Relaxed crystal structures

ZnNiO3 (R-3), relaxed in r2SCAN+rVV10:
{"group": "R-3", "cell": {"a": 4.882, "c": 13.516}, "sites": [["Zn", "6c", 0, 0, 0.3666], ["Ni", "6c", 0, 0, 0.1606], ["O", "18f", 0.3176, 0.0289, 0.2437]]}

MgNiO3 (R-3), relaxed in r2SCAN+rVV10:
{"group": "R-3", "cell": {"a": 4.869, "c": 13.447}, "sites": [["Mg", "6c", 0, 0, 0.3603], ["Ni", "6c", 0, 0, 0.1601], ["O", "18f", 0.3151, 0.0259, 0.2441]]}

MgNiO3 (P-31c), relaxed in r2SCAN+rVV10:
{"group": "P-31c", "cell": {"a": 4.85, "c": 9.075}, "sites": [["Ni", "2a", 0, 0, 0.25], ["Ni", "2c", "1/3", "2/3", 0.25], ["Mg", "4f", "1/3", "2/3", 0.5424], ["O", "12i", 0.6588, 0.9603, 0.3661]]}

MgNiO3 (P-31c), relaxed in r2SCAN+rVV10:
{"group": "P-31c", "cell": {"a": 4.859, "c": 18.031}, "sites": [["Ni", "2a", 0, 0, 0.25], ["Ni", "2c", "1/3", "2/3", 0.25], ["Ni", "4f", "1/3", "2/3", 0.005], ["Mg", "4f", "2/3", "1/3", 0.145], ["Mg", "4e", 0, 0, 0.1035], ["O", "12i", 0.6741, 0.9676, 0.3084], ["O", "12i", 0.6413, 0.0188, 0.0577]]}

MgNiO3 (P-31c), relaxed in r2SCAN+U+rVV10:
{"group": "P-31c", "cell": {"a": 4.859, "c": 18.068}, "sites": [["Ni", "2a", 0, 0, 0.25], ["Ni", "2c", "1/3", "2/3", 0.25], ["Ni", "4f", "1/3", "2/3", 0.0048], ["Mg", "4f", "2/3", "1/3", 0.1452], ["Mg", "4e", 0, 0, 0.1034], ["O", "12i", 0.674, 0.9673, 0.3082], ["O", "12i", 0.641, 0.0187, 0.0576]]}

BeNiO3 (R-3), relaxed in r2SCAN+rVV10:
{"group": "R-3", "cell": {"a": 4.616, "c": 13.087}, "sites": [["Be", "6c", 0, 0, 0.3943], ["Ni", "6c", 0, 0, 0.1629], ["O", "18f", 0.3228, 0.0023, 0.2466]]}

BeNiO3 (C2/m), relaxed in r2SCAN+rVV10:
{"group": "C2/m", "cell": {"a": 4.707, "b": 7.986, "c": 4.61, "beta": 112.73}, "sites": [["Ni", "4g", 0, 0.3314, 0], ["Be", "4i", 0.1398, 0, 0.3386], ["O", "4i", 0.7571, 0, 0.2623], ["O", "8j", 0.2602, 0.1705, 0.2343]]}

MgNiO3 (C2/m), relaxed in r2SCAN+rVV10:
{"group": "C2/m", "cell": {"a": 4.952, "b": 8.282, "c": 5.127, "beta": 109.16}, "sites": [["Ni", "4g", 0, 0.1695, 0], ["Mg", "2b", 0, 0.5, 0], ["Mg", "2c", 0, 0, 0.5], ["O", "4i", 0.2074, 0, 0.2119], ["O", "8j", 0.2573, 0.3275, 0.2102]]}
